Relaxed structures from a DFT study of the reaction Si3H8(g) → SiH(SiH3)2* + H* (dissociative adsorption) at the two atoms of one dimer (bare Si and bare Si) on otherwise H-covered Si(001)-2×1

They can include metastable forms and reference structures, such as a clean host or a free molecule. Learned potentials proposed many of the starting structures, and made any amorphous part.

A slab (H54Si115), relaxed in r2SCAN+rVV10 with the first 64 atoms held:
169
Lattice="15.3748 0 0 0 15.3748 0 0 0 27.5" pbc="T T F"
H 1.922 0.789 6
H 5.766 0.789 6
H 9.609 0.789 6
H 13.453 0.789 6
H 1.922 3.055 6
H 5.766 3.055 6
H 9.609 3.055 6
H 13.453 3.055 6
H 1.922 4.633 6
H 5.766 4.633 6
H 9.609 4.633 6
H 13.453 4.633 6
H 1.922 6.899 6
H 5.766 6.899 6
H 9.609 6.899 6
H 13.453 6.899 6
H 1.922 8.476 6
H 5.766 8.476 6
H 9.609 8.476 6
H 13.453 8.476 6
H 1.922 10.742 6
H 5.766 10.742 6
H 9.609 10.742 6
H 13.453 10.742 6
H 1.922 12.32 6
H 5.766 12.32 6
H 9.609 12.32 6
H 13.453 12.32 6
H 1.922 14.586 6
H 5.766 14.586 6
H 9.609 14.586 6
H 13.453 14.586 6
Si 1.922 1.922 6.968
Si 5.766 1.922 6.968
Si 9.609 1.922 6.968
Si 13.453 1.922 6.968
Si 1.922 5.766 6.968
Si 5.766 5.766 6.968
Si 9.609 5.766 6.968
Si 13.453 5.766 6.968
Si 1.922 9.609 6.968
Si 5.766 9.609 6.968
Si 9.609 9.609 6.968
Si 13.453 9.609 6.968
Si 1.922 13.453 6.968
Si 5.766 13.453 6.968
Si 9.609 13.453 6.968
Si 13.453 13.453 6.968
Si 0 1.922 8.327
Si 3.844 1.922 8.327
Si 7.687 1.922 8.327
Si 11.531 1.922 8.327
Si 0 5.766 8.327
Si 3.844 5.766 8.327
Si 7.687 5.766 8.327
Si 11.531 5.766 8.327
Si 0 9.609 8.327
Si 3.844 9.609 8.327
Si 7.687 9.609 8.327
Si 11.531 9.609 8.327
Si 0 13.453 8.327
Si 3.844 13.453 8.327
Si 7.687 13.453 8.327
Si 11.531 13.453 8.327
Si 3.877 0 9.685
Si 7.655 -0.001 9.683
Si 11.567 0 9.682
Si 15.344 -0.001 9.682
Si 3.874 3.844 9.685
Si 7.651 3.843 9.681
Si 11.564 3.844 9.685
Si 15.338 3.845 9.685
Si 3.876 7.687 9.685
Si 7.661 7.687 9.686
Si 11.567 7.687 9.687
Si 15.34 7.687 9.685
Si 3.873 11.531 9.683
Si 7.653 11.532 9.681
Si 11.566 11.531 9.683
Si 15.338 11.53 9.686
Si 9.608 11.537 10.949
Si 1.923 0 10.959
Si 9.611 -0.001 10.953
Si 1.919 3.845 10.959
Si 9.604 3.841 10.953
Si 1.921 7.687 10.959
Si 9.614 7.687 10.966
Si 1.919 11.53 10.958
Si 5.767 0.002 11.126
Si 5.765 3.842 11.125
Si 13.451 3.85 11.131
Si 5.77 7.686 11.123
Si 13.455 7.687 11.132
Si 5.764 11.534 11.122
Si 13.45 11.523 11.133
Si 13.457 15.372 11.122
Si 1.923 1.922 12.274
Si 9.612 1.919 12.265
Si 1.918 5.766 12.277
Si 9.641 5.759 12.279
Si 1.918 9.609 12.275
Si 9.643 9.619 12.271
Si 1.922 13.452 12.274
Si 9.617 13.454 12.268
Si 5.768 1.923 12.531
Si 13.458 1.919 12.518
Si 5.761 5.765 12.528
Si 13.439 5.769 12.54
Si 5.758 9.609 12.52
Si 13.436 9.604 12.542
Si 5.766 13.453 12.526
Si 13.454 13.451 12.525
Si 7.798 9.652 13.743
Si 0.109 1.922 13.767
Si 3.735 1.922 13.769
Si 7.805 1.922 13.766
Si 11.428 1.918 13.75
Si 7.799 5.723 13.762
Si 0.103 5.768 13.77
Si 3.732 5.765 13.77
Si 11.419 5.823 13.802
Si 11.414 9.544 13.804
Si 0.104 9.607 13.768
Si 3.732 9.61 13.768
Si 11.426 13.445 13.766
Si 0.109 13.452 13.767
Si 3.735 13.453 13.768
Si 7.803 13.458 13.756
Si 8.663 7.694 14.705
Si 0.718 0 14.986
Si 3.126 0 14.987
Si 8.415 -0.001 14.983
Si 10.822 -0.001 14.978
Si 0.714 3.845 14.987
Si 3.123 3.842 14.989
Si 8.449 3.826 14.999
Si 10.86 3.847 14.97
Si 0.718 7.689 14.991
Si 3.126 7.688 14.988
Si 0.716 11.529 14.987
Si 3.125 11.532 14.987
Si 10.84 11.511 14.98
Si 8.431 11.55 14.983
Si 10.977 7.682 15.224
H 7.879 7.634 16.265
H 0.184 0 16.38
H 3.662 0 16.381
H 11.357 0.007 16.372
H 0.181 3.842 16.382
H 3.66 3.844 16.383
H 7.892 3.834 16.385
H 11.403 3.789 16.359
H 0.19 7.691 16.388
H 3.669 7.689 16.38
H 0.184 11.531 16.382
H 3.662 11.531 16.381
H 11.349 11.537 16.386
H 7.864 11.551 16.364
H 7.877 15.371 16.376
H 9.124 9.495 17.246
H 9.891 5.368 17.486
H 13.135 6.511 17.511
Si 8.579 8.161 17.579
H 12.385 8.738 18.168
Si 10.075 6.553 18.361
H 7.33 8.341 18.377
Si 12.295 7.287 18.455
H 9.568 6.169 19.716
H 12.812 7.053 19.836

A slab (H54Si115), relaxed in r2SCAN+rVV10 with the first 64 atoms held:
169
Lattice="15.3748 0 0 0 15.3748 0 0 0 27.5" pbc="T T F"
H 1.922 0.789 6
H 5.766 0.789 6
H 9.609 0.789 6
H 13.453 0.789 6
H 1.922 3.055 6
H 5.766 3.055 6
H 9.609 3.055 6
H 13.453 3.055 6
H 1.922 4.633 6
H 5.766 4.633 6
H 9.609 4.633 6
H 13.453 4.633 6
H 1.922 6.899 6
H 5.766 6.899 6
H 9.609 6.899 6
H 13.453 6.899 6
H 1.922 8.476 6
H 5.766 8.476 6
H 9.609 8.476 6
H 13.453 8.476 6
H 1.922 10.742 6
H 5.766 10.742 6
H 9.609 10.742 6
H 13.453 10.742 6
H 1.922 12.32 6
H 5.766 12.32 6
H 9.609 12.32 6
H 13.453 12.32 6
H 1.922 14.586 6
H 5.766 14.586 6
H 9.609 14.586 6
H 13.453 14.586 6
Si 1.922 1.922 6.968
Si 5.766 1.922 6.968
Si 9.609 1.922 6.968
Si 13.453 1.922 6.968
Si 1.922 5.766 6.968
Si 5.766 5.766 6.968
Si 9.609 5.766 6.968
Si 13.453 5.766 6.968
Si 1.922 9.609 6.968
Si 5.766 9.609 6.968
Si 9.609 9.609 6.968
Si 13.453 9.609 6.968
Si 1.922 13.453 6.968
Si 5.766 13.453 6.968
Si 9.609 13.453 6.968
Si 13.453 13.453 6.968
Si 0 1.922 8.327
Si 3.844 1.922 8.327
Si 7.687 1.922 8.327
Si 11.531 1.922 8.327
Si 0 5.766 8.327
Si 3.844 5.766 8.327
Si 7.687 5.766 8.327
Si 11.531 5.766 8.327
Si 0 9.609 8.327
Si 3.844 9.609 8.327
Si 7.687 9.609 8.327
Si 11.531 9.609 8.327
Si 0 13.453 8.327
Si 3.844 13.453 8.327
Si 7.687 13.453 8.327
Si 11.531 13.453 8.327
Si 3.877 0 9.682
Si 7.654 0 9.683
Si 11.563 0 9.684
Si 15.341 0 9.685
Si 3.882 3.846 9.688
Si 7.652 3.843 9.682
Si 11.566 3.843 9.681
Si 15.344 3.844 9.685
Si 3.878 7.687 9.686
Si 7.649 7.687 9.684
Si 11.557 7.687 9.685
Si 15.344 7.687 9.684
Si 3.882 11.529 9.688
Si 7.652 11.533 9.681
Si 11.567 11.532 9.681
Si 15.345 11.531 9.684
Si 9.61 3.836 10.948
Si 9.61 11.539 10.946
Si 1.922 0.002 10.957
Si 1.924 3.846 10.959
Si 1.922 7.689 10.96
Si 9.602 7.685 10.958
Si 1.924 11.53 10.96
Si 9.608 15.372 10.959
Si 5.764 0 11.124
Si 13.451 -0.001 11.127
Si 13.453 3.843 11.125
Si 5.771 3.852 11.135
Si 5.763 7.686 11.133
Si 13.45 7.687 11.12
Si 5.771 11.523 11.135
Si 13.455 11.534 11.123
Si 1.922 1.923 12.274
Si 9.603 1.92 12.269
Si 1.924 5.767 12.277
Si 9.567 5.755 12.267
Si 1.923 9.609 12.28
Si 9.565 9.618 12.259
Si 1.924 13.454 12.272
Si 9.606 13.451 12.275
Si 5.766 1.922 12.524
Si 13.452 1.922 12.528
Si 5.788 5.772 12.546
Si 13.454 5.77 12.524
Si 5.789 9.601 12.543
Si 13.46 9.607 12.52
Si 5.768 13.453 12.523
Si 13.45 13.451 12.531
Si 11.409 5.736 13.741
Si 11.411 9.642 13.725
Si 0.108 1.923 13.768
Si 3.735 1.924 13.767
Si 7.793 1.926 13.765
Si 11.416 1.919 13.761
Si 0.108 5.766 13.771
Si 3.742 5.768 13.766
Si 7.81 5.845 13.814
Si 7.81 9.528 13.809
Si 0.108 9.613 13.779
Si 3.745 9.608 13.765
Si 7.794 13.445 13.768
Si 11.418 13.448 13.772
Si 0.111 13.456 13.764
Si 3.738 13.455 13.764
Si 10.511 7.693 14.676
Si 0.72 0.001 14.986
Si 3.128 0.001 14.985
Si 8.398 -0.001 14.982
Si 10.806 0 14.986
Si 0.719 3.843 14.988
Si 3.128 3.847 14.987
Si 10.78 3.833 14.979
Si 8.371 3.865 14.975
Si 0.73 7.687 14.986
Si 3.136 7.689 14.988
Si 0.729 11.54 14.986
Si 3.136 11.531 14.982
Si 8.372 11.503 14.975
Si 10.78 11.527 14.985
Si 8.221 7.689 15.286
H 11.329 7.956 16.232
H 3.661 0 16.38
H 7.867 0.001 16.378
H 11.343 0.006 16.38
H 0.181 3.846 16.382
H 3.658 3.844 16.383
H 7.861 3.829 16.379
H 11.352 3.839 16.362
H 13.096 6.31 16.409
H 0.207 7.675 16.388
H 3.659 7.689 16.386
H 3.665 11.535 16.379
H 7.863 11.53 16.38
H 11.336 11.49 16.373
H 0.205 11.556 16.384
H 0.183 15.373 16.38
H 13.895 9.821 17.101
Si 12.213 7.166 17.24
H 9.596 5.445 17.722
Si 13.348 8.979 18.192
Si 10.682 5.993 18.566
H 12.38 9.76 18.999
H 14.447 8.487 19.059
H 11.411 4.9 19.256
H 10.126 6.932 19.569

A slab (H54Si115), relaxed in r2SCAN+rVV10 with the first 64 atoms held:
169
Lattice="15.3748 0 0 0 15.3748 0 0 0 27.5" pbc="T T F"
H 1.922 0.789 6
H 5.766 0.789 6
H 9.609 0.789 6
H 13.453 0.789 6
H 1.922 3.055 6
H 5.766 3.055 6
H 9.609 3.055 6
H 13.453 3.055 6
H 1.922 4.633 6
H 5.766 4.633 6
H 9.609 4.633 6
H 13.453 4.633 6
H 1.922 6.899 6
H 5.766 6.899 6
H 9.609 6.899 6
H 13.453 6.899 6
H 1.922 8.476 6
H 5.766 8.476 6
H 9.609 8.476 6
H 13.453 8.476 6
H 1.922 10.742 6
H 5.766 10.742 6
H 9.609 10.742 6
H 13.453 10.742 6
H 1.922 12.32 6
H 5.766 12.32 6
H 9.609 12.32 6
H 13.453 12.32 6
H 1.922 14.586 6
H 5.766 14.586 6
H 9.609 14.586 6
H 13.453 14.586 6
Si 1.922 1.922 6.968
Si 5.766 1.922 6.968
Si 9.609 1.922 6.968
Si 13.453 1.922 6.968
Si 1.922 5.766 6.968
Si 5.766 5.766 6.968
Si 9.609 5.766 6.968
Si 13.453 5.766 6.968
Si 1.922 9.609 6.968
Si 5.766 9.609 6.968
Si 9.609 9.609 6.968
Si 13.453 9.609 6.968
Si 1.922 13.453 6.968
Si 5.766 13.453 6.968
Si 9.609 13.453 6.968
Si 13.453 13.453 6.968
Si 0 1.922 8.327
Si 3.844 1.922 8.327
Si 7.687 1.922 8.327
Si 11.531 1.922 8.327
Si 0 5.766 8.327
Si 3.844 5.766 8.327
Si 7.687 5.766 8.327
Si 11.531 5.766 8.327
Si 0 9.609 8.327
Si 3.844 9.609 8.327
Si 7.687 9.609 8.327
Si 11.531 9.609 8.327
Si 0 13.453 8.327
Si 3.844 13.453 8.327
Si 7.687 13.453 8.327
Si 11.531 13.453 8.327
Si 3.878 0 9.685
Si 7.656 0 9.684
Si 11.565 0 9.683
Si 15.343 0 9.683
Si 3.874 3.844 9.684
Si 7.653 3.843 9.681
Si 11.566 3.843 9.683
Si 15.337 3.846 9.687
Si 3.875 7.687 9.684
Si 7.661 7.687 9.685
Si 11.569 7.687 9.685
Si 15.34 7.687 9.685
Si 3.874 11.531 9.684
Si 7.653 11.532 9.68
Si 11.566 11.532 9.683
Si 15.337 11.53 9.686
Si 9.608 3.837 10.949
Si 9.607 11.536 10.95
Si 1.922 -0.001 10.957
Si 9.611 -0.001 10.958
Si 1.919 3.845 10.959
Si 1.921 7.686 10.959
Si 9.615 7.686 10.962
Si 1.919 11.531 10.957
Si 5.768 -0.001 11.127
Si 13.455 0.001 11.124
Si 5.765 3.841 11.123
Si 13.448 3.853 11.136
Si 5.769 7.687 11.12
Si 13.455 7.687 11.133
Si 5.766 11.534 11.123
Si 13.449 11.524 11.134
Si 1.921 1.922 12.273
Si 9.615 1.922 12.271
Si 1.92 5.766 12.278
Si 9.647 5.755 12.269
Si 1.918 9.609 12.274
Si 9.649 9.616 12.268
Si 1.922 13.452 12.274
Si 9.613 13.452 12.272
Si 5.767 1.922 12.528
Si 13.452 1.923 12.525
Si 5.761 5.767 12.522
Si 13.431 5.773 12.546
Si 5.762 9.607 12.52
Si 13.434 9.604 12.542
Si 5.769 13.451 12.531
Si 13.454 13.454 12.523
Si 7.803 5.732 13.743
Si 7.804 9.645 13.742
Si 0.108 1.922 13.766
Si 3.734 1.92 13.765
Si 7.802 1.921 13.762
Si 11.425 1.93 13.769
Si 0.102 5.769 13.768
Si 3.736 5.764 13.773
Si 11.408 5.846 13.811
Si 11.414 9.535 13.806
Si 0.103 9.607 13.767
Si 3.734 9.612 13.764
Si 11.426 13.45 13.763
Si 0.109 13.452 13.767
Si 3.735 13.453 13.767
Si 7.803 13.451 13.77
Si 8.699 7.689 14.686
Si 0.717 0 14.985
Si 3.125 0 14.986
Si 8.413 0.001 14.986
Si 10.821 0.001 14.982
Si 0.713 3.845 14.984
Si 3.121 3.839 14.985
Si 8.435 3.833 14.985
Si 10.843 3.87 14.978
Si 0.716 7.688 14.989
Si 3.124 7.691 14.981
Si 0.716 11.529 14.985
Si 3.124 11.532 14.986
Si 8.444 11.536 14.99
Si 10.853 11.511 14.972
Si 11 7.696 15.274
H 7.71 7.803 16.172
H 0.184 0 16.38
H 3.662 0.002 16.38
H 7.876 0.003 16.38
H 0.184 3.84 16.381
H 3.651 3.83 16.382
H 7.873 3.837 16.37
H 11.35 3.842 16.384
H 0.195 7.689 16.388
H 3.662 7.703 16.376
H 0.185 11.531 16.381
H 3.663 11.528 16.38
H 7.887 11.51 16.378
H 11.372 11.547 16.373
H 11.352 15.373 16.378
H 5.385 5.608 17.311
H 8.988 6.087 17.334
Si 8.082 7.233 17.578
H 9.904 9.834 17.776
Si 6.002 6.47 18.348
H 5.113 7.615 18.659
Si 9.078 9.029 18.702
H 7.99 9.863 19.273
H 6.243 5.679 19.582
H 9.906 8.485 19.805
